Relaxed surfaces of KAu2Ag3 (P6/mmm)

Miller indices refer to the conventional cell with roughly a = 5.8 Å, c = 4.5 Å. A slab's termination, or an adsorbate's site, needn't be the most stable one. Unless it was free, the lattice is the bulk crystal's, which may come from another functional.

A (10-11) slab (9 Ag, 6 Au and 3 K atoms), relaxed in RPBE with the first 12 atoms held:
18
Lattice="5.9969 0 0 2.9985 6.923 0 0 0 25.2899" pbc="T T F"
Ag 2.998 1.479 6.623
Au 2.998 4.25 7.138
K 5.997 3.008 8.009
Ag 4.494 6.491 8.209
Ag 7.5 6.491 8.209
Au 2.998 1.728 9.392
Ag 2.998 4.54 9.964
Au 5.997 0.43 10.536
Ag 1.499 2.592 11.681
Ag 4.498 2.592 11.681
K 5.997 6.054 11.681
Au 2.998 4.755 12.826
Ag 5.997 0.704 13.363
Au 5.997 3.511 13.971
Ag 4.568 5.657 15.048
Ag 7.426 5.657 15.048
K 2.998 2.32 15.494
Au 5.997 0.797 16.165

A (10-11) slab with CO added as an adsorbate (9 Ag, 6 Au, 1 C, 3 K and 1 O atoms), relaxed in RPBE with the first 12 atoms held:
20
Lattice="5.9969 0 0 2.9985 6.923 0 0 0 25.2899" pbc="T T F"
Au 5.997 0.753 6.591
K 2.998 2.287 7.29
Ag 4.57 5.613 7.721
Ag 7.424 5.613 7.721
Au 5.997 3.467 8.809
Ag 5.997 0.644 9.392
Au 2.998 4.755 9.964
Ag 1.499 2.592 11.109
Ag 4.498 2.592 11.109
K 5.997 6.054 11.109
Au 5.997 0.43 12.253
Ag 2.998 4.54 12.826
Au 2.999 1.783 13.459
Ag 4.498 6.497 14.559
Ag 7.497 6.497 14.559
K 5.998 3.038 14.722
Au 2.999 4.236 15.611
Ag 2.999 1.432 16.211
C 3.01 1.486 18.342
O 3.031 1.838 19.434

A (10-11) slab with CO added as an adsorbate (9 Ag, 6 Au, 1 C, 3 K and 1 O atoms), relaxed in RPBE with the first 12 atoms held:
20
Lattice="5.9969 0 0 2.9985 6.923 0 0 0 25.2899" pbc="T T F"
Ag 2.998 1.479 6.623
Au 2.998 4.25 7.138
K 5.997 3.008 8.009
Ag 4.494 6.491 8.209
Ag 7.5 6.491 8.209
Au 2.998 1.728 9.392
Ag 2.998 4.54 9.964
Au 5.997 0.43 10.536
Ag 1.499 2.592 11.681
Ag 4.498 2.592 11.681
K 5.997 6.054 11.681
Au 2.998 4.755 12.826
Ag 5.998 0.732 13.406
Au 5.958 3.528 14.003
Ag 4.553 5.743 15.024
Ag 7.409 5.708 15.001
K 2.985 2.383 15.46
Au 5.985 0.847 16.2
C 6.012 1.627 18.114
O 6.749 1.907 18.966
